Relaxed structures from a DFT study of As on Si's site next to As on Si's site in Si (Fd-3m)

They can include metastable forms and reference structures, such as a clean host or a free molecule. Learned potentials proposed many of the starting structures, and made any amorphous part.

A periodic cell (As2Si254), relaxed in DD-r2SCAN (8.5% exact exchange):
256
Lattice="-10.8755 10.8755 10.8755 10.8755 -10.8755 10.8755 10.8755 10.8755 -10.8755" pbc="T T T"
Si 6.792 9.511 -6.792
Si 6.799 14.95 -6.793
As 11.649 8.931 -6.212
Si 10.874 5.438 -5.437
Si 16.307 5.442 -5.435
Si 13.646 8.072 -5.353
Si 8.156 8.156 -5.437
Si 5.437 10.878 -5.435
Si 10.79 10.928 -5.353
Si 8.16 13.589 -5.435
Si 14.952 4.075 -4.071
Si 6.793 6.8 -4.081
Si 4.077 9.518 -4.078
Si 6.793 12.234 -4.071
Si 4.074 14.961 -4.072
Si 12.243 6.747 -4.028
Si 9.465 9.526 -4.028
Si 8.161 5.443 -2.724
Si 13.593 5.391 -2.672
Si 5.433 8.159 -2.718
Si 10.874 8.156 -2.719
Si 2.717 10.878 -2.718
Si 8.109 10.875 -2.672
Si 5.434 13.599 -2.719
Si 2.716 16.322 -2.71
Si 14.955 1.358 -1.358
Si 6.802 4.085 -1.365
Si 4.075 6.802 -1.362
Si 9.518 6.8 -1.356
Si 14.952 6.79 -1.356
Si 12.229 9.511 -1.355
Si 4.075 12.237 -1.358
Si 9.508 12.234 -1.356
Si 1.355 14.956 -1.355
Si 12.231 4.048 -1.328
Si 6.765 9.513 -1.328
Si 0.028 0.013 0.006
Si 10.877 -0.002 0
Si 16.314 -0.002 0.001
Si 2.738 2.745 -0.026
Si 8.167 2.727 -0.008
Si 13.596 2.7 0.019
Si 5.445 5.45 -0.008
Si 10.876 5.437 0.004
Si 2.716 8.159 0
Si 8.155 8.159 0.004
Si 5.418 10.878 0.019
Si 2.716 13.596 0.001
Si -0.003 16.318 0.006
Si 4.104 -1.305 1.334
Si 1.412 1.386 1.334
Si 6.813 1.37 1.349
Si 4.088 4.095 1.349
Si 9.517 -1.36 1.358
Si 20.397 -1.337 1.351
Si 12.235 1.347 1.372
Si 17.673 1.359 1.36
Si -1.349 4.072 1.356
Si 9.519 4.082 1.362
Si 14.955 4.077 1.362
Si 1.358 6.8 1.358
Si 6.799 6.802 1.362
Si 12.236 6.797 1.361
Si 4.065 9.517 1.372
Si 9.515 9.518 1.361
Si 1.356 12.235 1.359
Si 6.795 12.237 1.362
Si 4.077 14.955 1.36
Si 1.381 17.679 1.351
Si 5.431 -2.69 2.706
Si 10.875 -2.719 2.718
Si 8.161 0.005 2.715
Si 13.595 -0.007 2.726
Si 19.026 -0.003 2.722
Si 0.028 2.713 2.706
Si 5.463 2.745 2.699
Si 10.877 2.719 2.721
Si 16.314 2.718 2.721
Si -2.712 5.429 2.722
Si 2.723 5.443 2.715
Si 8.163 5.445 2.72
Si 13.595 5.437 2.72
Si -0.001 8.157 2.718
Si 5.437 8.159 2.721
Si 10.875 8.158 2.718
Si 2.711 10.877 2.726
Si 8.155 10.878 2.72
Si -0.003 13.594 2.717
Si 5.436 13.596 2.721
Si 2.715 16.308 2.722
Si -0.086 18.947 2.667
As 2.668 -0.05 2.769
Si 4.103 1.386 4.025
Si 9.514 -4.076 4.078
Si 6.801 -1.355 4.074
Si 12.233 -1.362 4.082
Si -1.354 1.369 4.056
Si 9.517 1.362 4.079
Si 14.953 1.36 4.082
Si 1.363 4.083 4.074
Si 6.808 4.09 4.078
Si 12.235 4.08 4.08
Si -1.359 6.796 4.078
Si 4.079 6.8 4.079
Si 9.52 6.802 4.08
Si -4.078 9.515 4.077
Si 1.356 9.516 4.082
Si 6.797 9.518 4.08
Si 12.231 9.513 4.079
Si -1.361 12.234 4.076
Si 4.078 12.235 4.082
Si 1.353 14.949 4.084
Si 6.792 14.956 4.082
Si -1.411 17.623 4.069
Si 10.874 -5.436 5.436
Si 8.155 -2.717 5.436
Si 13.595 -2.718 5.437
Si 5.431 0.013 5.409
Si 10.875 0.001 5.439
Si 2.731 2.713 5.409
Si 8.158 2.723 5.437
Si 13.594 2.722 5.441
Si -5.438 5.437 5.44
Si 0.001 5.437 5.436
Si 5.44 5.44 5.437
Si 10.876 5.44 5.439
Si -2.718 8.156 5.436
Si 2.719 8.157 5.439
Si 8.158 8.159 5.439
Si 0 10.877 5.437
Si 5.44 10.876 5.441
Si -2.721 13.591 5.436
Si 2.72 13.594 5.44
Si 9.515 -6.795 6.796
Si 14.95 -6.794 6.793
Si 6.795 -4.076 6.795
Si 12.233 -4.074 6.793
Si 9.514 -1.358 6.796
Si 4.086 -1.337 6.792
Si 1.381 1.369 6.792
Si 6.79 1.363 6.786
Si 12.234 1.362 6.799
Si -1.358 4.077 6.795
Si 4.081 4.072 6.786
Si 9.516 4.081 6.798
Si -4.077 6.797 6.796
Si 1.359 6.796 6.796
Si 6.798 6.799 6.798
Si 12.235 6.799 6.799
Si -6.796 9.516 6.795
Si -1.356 9.515 6.793
Si 4.079 9.516 6.799
Si 9.517 9.517 6.799
Si -4.076 12.232 6.793
Si 1.361 12.234 6.798
Si 6.803 12.232 6.804
Si -1.357 14.951 6.794
Si 13.593 -5.43 8.15
Si 8.147 -0.002 8.149
Si 2.716 5.429 8.149
Si -2.713 10.875 8.15
Si -5.43 13.603 8.145
Si 10.876 -8.153 8.155
Si 8.155 -5.437 8.156
Si 5.431 -2.721 8.153
Si 10.874 -2.717 8.155
Si 2.715 -0.003 8.162
Si -0.003 2.713 8.153
Si 5.436 2.718 8.153
Si 10.873 2.72 8.158
Si -2.719 5.437 8.156
Si 8.157 5.439 8.158
Si -5.435 8.158 8.155
Si 0.001 8.156 8.155
Si 5.438 8.155 8.158
Si 10.876 8.159 8.158
Si -8.153 10.88 8.152
Si 2.72 10.875 8.158
Si 8.164 10.873 8.166
Si 0.001 13.591 8.158
Si 5.442 13.592 8.157
Si 9.527 -9.512 9.523
Si 6.798 -6.798 9.517
Si 12.234 -6.785 9.505
Si 9.515 -4.077 9.514
Si 6.792 -1.363 9.514
Si 12.233 -1.358 9.515
Si 4.077 1.359 9.515
Si 9.509 1.356 9.51
Si -4.08 4.081 9.517
Si 1.355 4.074 9.514
Si 6.795 4.078 9.514
Si -6.795 6.809 9.523
Si -1.359 6.797 9.514
Si 4.074 6.791 9.51
Si 9.517 6.8 9.518
Si -9.512 9.521 9.512
Si -4.068 9.517 9.505
Si 1.36 9.515 9.515
Si 6.799 9.513 9.521
Si -6.788 12.246 9.5
Si -1.356 12.232 9.513
Si -5.413 10.896 10.85
Si 8.159 -8.157 10.877
Si 5.442 -5.438 10.879
Si 10.876 -5.435 10.872
Si 2.72 -2.721 10.876
Si 8.155 -2.72 10.875
Si -0.003 0.002 10.876
Si 5.436 -0.002 10.874
Si 10.871 0 10.873
Si -2.72 2.724 10.879
Si 2.716 2.718 10.874
Si 8.156 2.716 10.871
Si -5.44 5.442 10.877
Si -0.003 5.437 10.875
Si 5.434 5.438 10.871
Si -8.145 8.185 10.881
Si -2.717 8.158 10.872
Si 2.718 8.153 10.873
Si 8.16 8.155 10.881
Si 6.803 -4.084 12.238
Si 4.078 -1.362 12.235
Si 9.514 -1.36 12.233
Si 1.356 1.36 12.235
Si 6.795 1.358 12.233
Si -1.366 4.085 12.238
Si 4.075 4.077 12.233
Si 9.508 4.075 12.236
Si -4.086 6.809 12.232
Si 1.358 6.796 12.233
Si 6.793 6.79 12.236
Si 4.077 9.513 12.234
Si 5.44 -2.722 13.594
Si 2.711 -0.007 13.593
Si 8.155 -0.001 13.593
Si -0.004 2.722 13.594
Si 5.418 2.7 13.592
Si -2.729 5.446 13.597
Si 2.717 5.437 13.593
Si 8.109 5.391 13.595
Si 5.437 8.155 13.593
Si -6.789 6.803 14.932
Si 4.079 -4.079 14.954
Si 4.065 1.347 14.953
Si -1.361 1.362 14.954
Si 6.765 4.048 14.957
Si 1.357 4.08 14.953
Si 4.077 6.797 14.952
Si 2.719 -2.719 16.313
Si -0.001 0.001 16.313
Si 5.437 -0.002 16.311
Si -2.721 2.72 16.315
Si 2.716 2.719 16.311
Si 5.433 5.437 16.312
Si 1.358 1.362 17.671

A periodic cell (As2Si254, charge +2), relaxed in r2SCAN:
256
Lattice="-10.8885 10.8885 10.8885 10.8885 -10.8885 10.8885 10.8885 10.8885 -10.8885" pbc="T T T"
Si 10.866 8.183 -8.157
Si 14.954 6.796 -6.783
Si 12.239 9.511 -6.783
Si 9.522 12.25 -6.804
Si 5.444 5.445 -5.444
Si 10.887 5.444 -5.439
Si 8.163 8.169 -5.443
Si 5.441 10.889 -5.443
Si 9.524 4.081 -4.08
Si 14.967 4.082 -4.08
Si 6.803 6.804 -4.082
Si 12.243 6.8 -4.073
Si 4.082 9.526 -4.083
Si 9.525 9.524 -4.08
Si 6.805 12.247 -4.084
Si 4.091 14.968 -4.087
Si 5.452 2.73 -2.728
Si 10.89 2.724 -2.723
Si 16.333 2.722 -2.721
Si 2.722 5.449 -2.723
Si 8.167 5.447 -2.723
Si 13.611 5.443 -2.717
Si 5.444 8.168 -2.723
Si 10.886 8.168 -2.717
Si 8.165 10.889 -2.721
Si 5.442 13.605 -2.722
Si 4.066 1.383 -1.37
Si 9.532 1.361 -1.36
Si 14.969 1.362 -1.362
Si 6.804 4.089 -1.36
Si 12.248 4.082 -1.358
Si 4.082 6.809 -1.362
Si 9.525 6.805 -1.358
Si 14.97 6.804 -1.357
Si 6.805 9.526 -1.362
Si 12.247 9.527 -1.357
Si 4.084 12.242 -1.362
Si 1.36 14.954 -1.361
Si 5.497 0.054 -0.055
Si 10.895 0.002 -0.001
Si 16.328 0.001 0.001
Si 21.754 0.009 0.017
Si 2.721 2.743 0.001
Si 8.169 2.726 -0.009
Si 13.611 2.723 0
Si 19.051 2.723 0.003
Si -0.003 5.449 0.002
Si 10.886 5.443 -0.001
Si 5.445 5.452 -0.001
Si 2.72 8.168 0
Si 8.166 8.167 0
Si 13.609 8.166 0.002
Si -0.002 10.885 0
Si 5.445 10.885 0.001
Si 2.72 13.596 -0.001
Si 8.166 13.608 0.003
Si 5.453 16.311 0.017
As 2.68 19.014 -0.04
Si 1.351 1.383 1.346
Si 9.541 -1.36 1.363
Si 14.969 -1.361 1.362
Si 20.394 -1.361 1.361
As 4.122 -1.321 1.402
Si 6.818 1.375 1.386
Si 12.252 1.362 1.362
Si 17.688 1.362 1.36
Si 4.083 4.097 1.363
Si 9.526 4.083 1.365
Si 14.971 4.083 1.361
Si 1.359 6.809 1.361
Si 6.805 6.809 1.362
Si 12.247 6.804 1.361
Si -1.363 9.526 1.362
Si 4.082 9.526 1.362
Si 9.526 9.528 1.36
Si 1.358 12.242 1.364
Si 6.806 12.245 1.36
Si -1.366 14.968 1.37
Si 4.082 14.95 1.361
Si 1.306 17.64 1.418
Si 10.895 -2.724 2.724
Si 16.328 -2.722 2.724
Si 8.183 0 2.723
Si 13.61 0.001 2.724
Si 19.044 0.005 2.728
Si -0.008 2.73 2.732
Si 5.443 2.74 2.723
Si 10.89 2.722 2.72
Si 16.329 2.723 2.723
Si -2.724 5.445 2.724
Si 8.165 5.447 2.721
Si 13.609 5.443 2.719
Si 2.719 5.452 2.724
Si -0.002 8.168 2.724
Si 5.444 8.167 2.724
Si 10.886 8.166 2.719
Si -2.722 10.889 2.72
Si 2.721 10.885 2.724
Si 8.166 10.886 2.723
Si -0.001 13.605 2.722
Si 5.448 13.601 2.728
Si 2.737 16.311 2.732
Si 5.497 -2.778 2.776
Si 2.665 0.054 2.776
Si 9.532 -4.083 4.083
Si 14.969 -4.084 4.085
Si 12.252 -1.361 4.085
Si 17.688 -1.362 4.085
Si 6.818 -1.336 4.098
Si 4.107 1.375 4.098
Si 9.534 1.366 4.089
Si 14.972 1.362 4.085
Si -4.083 4.082 4.081
Si 1.361 4.089 4.083
Si 6.809 4.091 4.089
Si 12.251 4.083 4.081
Si -1.362 6.804 4.083
Si 4.083 6.809 4.085
Si 9.527 6.807 4.081
Si 1.359 9.526 4.085
Si 6.805 9.529 4.085
Si -1.364 12.247 4.085
Si 4.081 12.245 4.085
Si -4.087 14.97 4.085
Si 1.35 14.964 4.09
Si 6.805 14.967 4.084
Si -1.369 17.684 4.09
Si 10.89 -5.445 5.446
Si 8.169 -2.731 5.448
Si 13.611 -2.722 5.445
Si 10.89 -0.002 5.445
Si -2.726 2.724 5.447
Si 2.712 2.726 5.448
Si 8.165 2.722 5.445
Si 13.606 2.722 5.444
Si -0.002 5.447 5.446
Si 5.441 5.447 5.445
Si 10.882 5.439 5.437
Si -2.722 8.169 5.442
Si 2.721 8.168 5.445
Si 8.165 8.163 5.444
Si 13.608 8.165 5.43
Si 0 10.889 5.445
Si 5.444 10.886 5.446
Si -2.721 13.613 5.442
Si 2.724 13.608 5.446
Si 5.453 -5.451 5.452
Si 2.721 -2.722 5.466
Si -0.008 0.009 5.452
Si 5.443 0 5.462
Si 9.524 -6.803 6.804
Si 14.967 -6.803 6.805
Si 6.804 -4.082 6.812
Si 12.248 -4.081 6.805
Si 4.083 -1.36 6.82
Si 9.526 -1.358 6.806
Si 1.361 1.361 6.812
Si 6.809 1.366 6.813
Si 12.25 1.359 6.806
Si -1.359 4.081 6.804
Si 4.085 4.083 6.806
Si 9.526 4.083 6.806
Si -4.078 6.796 6.799
Si 1.362 6.805 6.805
Si 6.802 6.807 6.806
Si 12.248 6.805 6.789
Si -1.36 9.524 6.805
Si 4.081 9.528 6.806
Si 9.522 9.536 6.802
Si 1.359 12.249 6.806
Si -4.084 12.25 6.801
Si 6.802 12.251 6.804
Si -5.436 8.183 8.145
Si 10.887 -8.162 8.166
Si 8.167 -5.445 8.169
Si 5.445 -2.724 8.174
Si 10.886 -2.723 8.166
Si 2.719 0.002 8.174
Si 8.165 -0.002 8.169
Si 13.609 -0.004 8.166
Si -0.002 2.724 8.169
Si 5.441 2.722 8.169
Si 10.882 2.715 8.162
Si -2.718 5.444 8.166
Si 2.72 5.443 8.165
Si 8.158 5.439 8.162
Si 13.585 5.43 8.152
Si 10.873 8.142 8.152
Si 0.004 8.168 8.165
Si 5.439 8.166 8.166
Si -2.716 10.898 8.16
Si 2.722 10.89 8.166
Si 8.16 10.888 8.167
Si 6.804 -6.805 9.527
Si 12.243 -6.795 9.523
Si 9.525 -4.081 9.527
Si 6.805 -1.36 9.532
Si 12.247 -1.362 9.527
Si -1.362 1.36 9.527
Si 4.083 1.362 9.532
Si 9.526 1.358 9.53
Si -4.077 4.076 9.518
Si 1.362 4.082 9.527
Si 6.802 4.083 9.53
Si -6.75 6.751 9.474
Si -1.352 6.8 9.523
Si 4.081 6.804 9.527
Si 9.509 6.805 9.528
Si -4.063 9.511 9.519
Si 1.364 9.527 9.527
Si 6.797 9.529 9.526
Si 5.444 -5.445 10.89
Si 8.166 -2.722 10.89
Si -0.002 0.001 10.89
Si 5.444 0.001 10.89
Si 2.721 2.722 10.89
Si 8.165 2.722 10.886
Si 0.004 5.443 10.89
Si 5.439 5.443 10.888
Si 10.873 5.43 10.865
Si -2.702 8.166 10.889
Si 2.722 8.166 10.889
Si 8.151 8.165 10.888
Si 9.525 -6.803 12.247
Si 6.805 -4.084 12.249
Si 4.082 -1.361 12.249
Si 1.359 1.362 12.249
Si -1.36 4.082 12.247
Si -4.063 6.796 12.234
Si 1.364 6.804 12.25
Si 6.805 1.362 12.251
Si 4.081 4.083 12.25
Si 6.797 6.803 12.252
Si 5.444 -2.722 13.607
Si 2.721 0.001 13.607
Si -0.001 2.722 13.612
Si 5.444 2.723 13.609
Si -2.716 5.437 13.62
Si 2.722 5.443 13.612
Si 8.16 5.444 13.61
Si 4.084 -4.085 14.965
Si 1.358 -1.359 14.965
Si 6.806 -1.362 14.967
Si -1.364 1.362 14.97
Si 4.081 1.362 14.967
Si 1.359 4.083 14.971
Si 5.442 -5.444 16.328
Si -0.001 -0.001 16.328
Si 5.448 0.005 16.323
Si -2.721 2.719 16.335
Si 2.724 2.723 16.331
Si 4.082 -1.361 17.673
Si 1.35 1.368 17.687
Si 2.737 0.009 19.034
Si 1.306 -1.305 20.363
Si -1.369 1.368 20.407

A periodic cell (As2Si254), relaxed in r2SCAN:
256
Lattice="-10.8885 10.8885 10.8885 10.8885 -10.8885 10.8885 10.8885 10.8885 -10.8885" pbc="T T T"
Si 9.537 9.527 -9.505
Si 8.16 10.881 -8.159
Si 14.949 6.816 -6.805
Si 6.796 9.52 -6.798
Si 9.537 12.228 -6.805
Si 6.81 14.961 -6.802
As 12.108 9.387 -6.665
Si 16.318 5.454 -5.44
Si 13.579 8.078 -5.356
Si 8.142 8.153 -5.43
Si 5.44 10.888 -5.44
Si 10.799 10.858 -5.356
Si 8.175 13.597 -5.44
Si 5.447 16.326 -5.441
Si 14.966 4.081 -4.077
Si 6.787 6.796 -4.073
Si 6.802 12.245 -4.077
Si 4.08 14.974 -4.075
Si 12.22 6.75 -4.028
Si 9.471 9.499 -4.028
Si 16.331 2.72 -2.718
Si 8.162 5.441 -2.719
Si 13.604 5.409 -2.687
Si 5.434 8.168 -2.716
Si 10.874 8.153 -2.699
Si 2.717 10.888 -2.718
Si 8.13 10.883 -2.687
Si 5.441 13.61 -2.718
Si 2.72 16.339 -2.711
Si 14.97 1.357 -1.356
Si 6.803 4.082 -1.359
Si 17.693 4.08 -1.357
Si 4.076 6.81 -1.362
Si 14.966 6.8 -1.358
Si 12.241 9.52 -1.353
Si 4.078 12.249 -1.356
Si 9.521 12.245 -1.358
Si 1.357 14.978 -1.35
Si 6.801 14.972 -1.357
Si 12.245 4.058 -1.335
Si 9.517 6.796 -1.343
Si 6.779 9.524 -1.335
Si 0.016 -0.004 0.016
Si 10.888 -0.005 0.003
Si 16.331 -0.004 0.004
Si 8.178 2.727 -0.005
Si 13.609 2.705 0.017
Si 19.054 2.717 0.006
Si 2.745 2.772 -0.05
Si -0.001 5.442 -0.001
Si 10.889 5.439 0.01
Si 16.331 5.441 0.003
Si 5.448 5.457 -0.005
Si 2.716 8.167 0.003
Si 8.16 8.168 0.01
Si 13.609 8.162 0.004
Si 5.426 10.888 0.017
Si 10.883 10.888 0.004
Si 2.717 13.61 0.004
Si 8.162 13.61 0.003
Si -0.005 16.342 0.014
Si 5.438 16.333 0.006
Si 1.386 1.444 1.278
Si 6.823 1.37 1.352
Si 12.247 1.351 1.372
Si 17.692 1.357 1.366
Si -1.353 4.069 1.362
Si 4.091 4.102 1.352
Si 9.531 4.084 1.368
Si 14.97 4.079 1.365
Si 1.356 6.804 1.362
Si 6.805 6.81 1.368
Si 12.249 6.804 1.366
Si 4.072 9.526 1.372
Si 9.525 9.528 1.366
Si 1.355 12.247 1.362
Si 6.8 12.249 1.365
Si -1.368 14.969 1.366
Si 4.078 14.971 1.366
Si 1.36 17.705 1.383
As 2.856 0.135 2.588
Si 5.428 -2.705 2.727
Si 8.169 0.003 2.72
Si 13.608 -0.005 2.728
Si 0.016 2.707 2.727
Si 10.888 2.719 2.728
Si 16.331 2.718 2.727
Si 5.493 2.772 2.699
Si -2.717 5.434 2.724
Si 2.724 5.448 2.72
Si 13.609 5.441 2.726
Si 8.186 5.465 2.724
Si -0.005 8.165 2.723
Si 5.44 8.167 2.728
Si 10.893 8.172 2.725
Si 2.716 10.887 2.728
Si 8.162 10.888 2.726
Si -0.005 13.607 2.723
Si 5.439 13.61 2.727
Si 2.714 16.327 2.73
Si -0.089 18.967 2.753
Si 9.522 -4.084 4.084
Si 14.966 -4.085 4.083
Si 6.805 -1.358 4.081
Si 12.245 -1.361 4.083
Si 4.165 1.444 4.057
Si 9.525 1.361 4.087
Si 14.968 1.36 4.088
Si 1.363 4.084 4.081
Si 6.834 4.113 4.082
Si 12.248 4.082 4.088
Si -1.363 6.801 4.084
Si 4.082 6.804 4.087
Si 9.539 6.818 4.088
Si 14.973 6.8 4.086
Si -4.085 9.523 4.084
Si 1.36 9.524 4.083
Si 6.803 9.527 4.088
Si -1.364 12.245 4.083
Si 4.081 12.247 4.088
Si 9.521 12.252 4.086
Si 1.353 14.964 4.091
Si 6.794 14.978 4.087
Si -1.417 17.639 4.112
Si 10.883 -5.444 5.445
Si 8.162 -2.722 5.445
Si 13.607 -2.716 5.439
Si 5.428 -0.004 5.427
Si 10.886 0 5.448
Si 2.717 2.707 5.427
Si 8.163 2.723 5.444
Si -0.001 5.441 5.445
Si 5.444 5.442 5.444
Si 10.887 5.444 5.449
Si -2.723 8.162 5.445
Si 2.721 8.165 5.448
Si 8.165 8.166 5.449
Si 13.61 8.163 5.446
Si 0.005 10.886 5.439
Si 10.884 10.889 5.446
Si -2.729 13.601 5.443
Si 2.72 13.607 5.449
Si 8.158 13.614 5.447
Si 13.608 2.723 5.451
Si 5.444 10.887 5.451
Si -0.015 16.31 5.458
Si 9.523 -6.806 6.808
Si 6.799 -4.082 6.805
Si 12.244 -4.071 6.793
Si 4.06 -1.361 6.795
Si 9.522 -1.361 6.807
Si 14.966 -1.36 6.807
Si 1.36 1.339 6.795
Si 6.79 1.36 6.796
Si 12.246 1.363 6.811
Si -1.361 4.078 6.805
Si 4.081 4.069 6.796
Si 9.524 4.082 6.809
Si -4.085 6.802 6.808
Si 1.36 6.801 6.807
Si 6.803 6.803 6.809
Si 12.248 6.805 6.81
Si -6.807 9.524 6.807
Si -1.35 9.523 6.793
Si 4.084 9.525 6.811
Si 9.526 9.527 6.81
Si -4.083 12.243 6.801
Si 1.361 12.245 6.807
Si 6.807 12.248 6.814
Si -1.372 14.954 6.815
Si 13.608 -5.423 8.146
Si -2.702 10.887 8.146
Si 10.888 -8.165 8.169
Si 8.161 -5.445 8.168
Si 5.429 -2.726 8.157
Si 10.883 -2.723 8.167
Si 2.714 -0.007 8.172
Si 8.155 -0.001 8.161
Si -0.005 2.708 8.157
Si 5.438 2.717 8.166
Si 10.885 2.726 8.174
Si -2.724 5.44 8.168
Si 2.72 5.434 8.161
Si 8.164 5.443 8.171
Si -5.444 8.167 8.169
Si -0.002 8.162 8.167
Si 5.447 8.164 8.174
Si 10.887 8.166 8.17
Si -8.165 10.891 8.163
Si 2.721 10.885 8.17
Si 8.171 10.887 8.178
Si -5.44 13.616 8.154
Si 0.001 13.601 8.172
Si 9.536 -9.528 9.542
Si 12.25 -6.775 9.498
Si 9.523 -4.085 9.529
Si 6.794 -1.364 9.522
Si 12.244 -1.362 9.529
Si 4.078 1.357 9.529
Si 9.518 1.359 9.525
Si 1.357 4.073 9.522
Si 6.801 4.08 9.528
Si -6.807 6.815 9.542
Si -1.364 6.802 9.529
Si 4.08 6.797 9.525
Si 9.527 6.806 9.533
Si -9.526 9.53 9.527
Si -4.054 9.529 9.498
Si 1.359 9.523 9.529
Si 6.81 9.524 9.538
Si -1.357 12.243 9.527
Si -6.797 12.259 9.509
Si -5.395 10.912 10.839
Si 8.158 -2.725 10.885
Si 5.439 -0.004 10.889
Si 10.881 -0.002 10.888
Si 2.717 2.718 10.889
Si 8.162 2.72 10.89
Si -0.004 5.437 10.885
Si 5.441 5.441 10.89
Si -8.172 8.184 10.904
Si -2.725 8.167 10.888
Si 2.719 8.16 10.888
Si 8.175 8.163 10.903
Si 9.521 -1.364 12.248
Si 1.357 6.8 12.248
Si -6.723 9.554 12.167
Si 6.807 -4.091 12.252
Si 4.081 -1.366 12.253
Si 1.355 1.36 12.253
Si 6.8 1.357 12.25
Si -1.37 4.086 12.252
Si 4.078 4.079 12.25
Si -4.098 6.815 12.251
Si 6.802 6.8 12.255
Si -1.363 9.524 12.25
Si 4.079 9.523 12.251
Si 5.444 -2.729 13.613
Si 2.716 -0.005 13.612
Si 8.162 -0.004 13.611
Si -0.008 2.723 13.613
Si 5.426 2.705 13.611
Si 2.717 5.441 13.611
Si 8.13 5.409 13.617
Si -2.734 5.45 13.612
Si -0.003 8.163 13.611
Si 5.44 8.162 13.612
Si 1.36 -1.361 14.975
Si 4.072 1.351 14.974
Si 1.356 4.082 14.973
Si 6.779 4.058 14.975
Si 5.44 -0.005 16.333
Si 2.716 2.719 16.333
Si 5.434 5.439 16.331
Si 1.356 1.361 17.695
Si 4.076 4.084 17.689
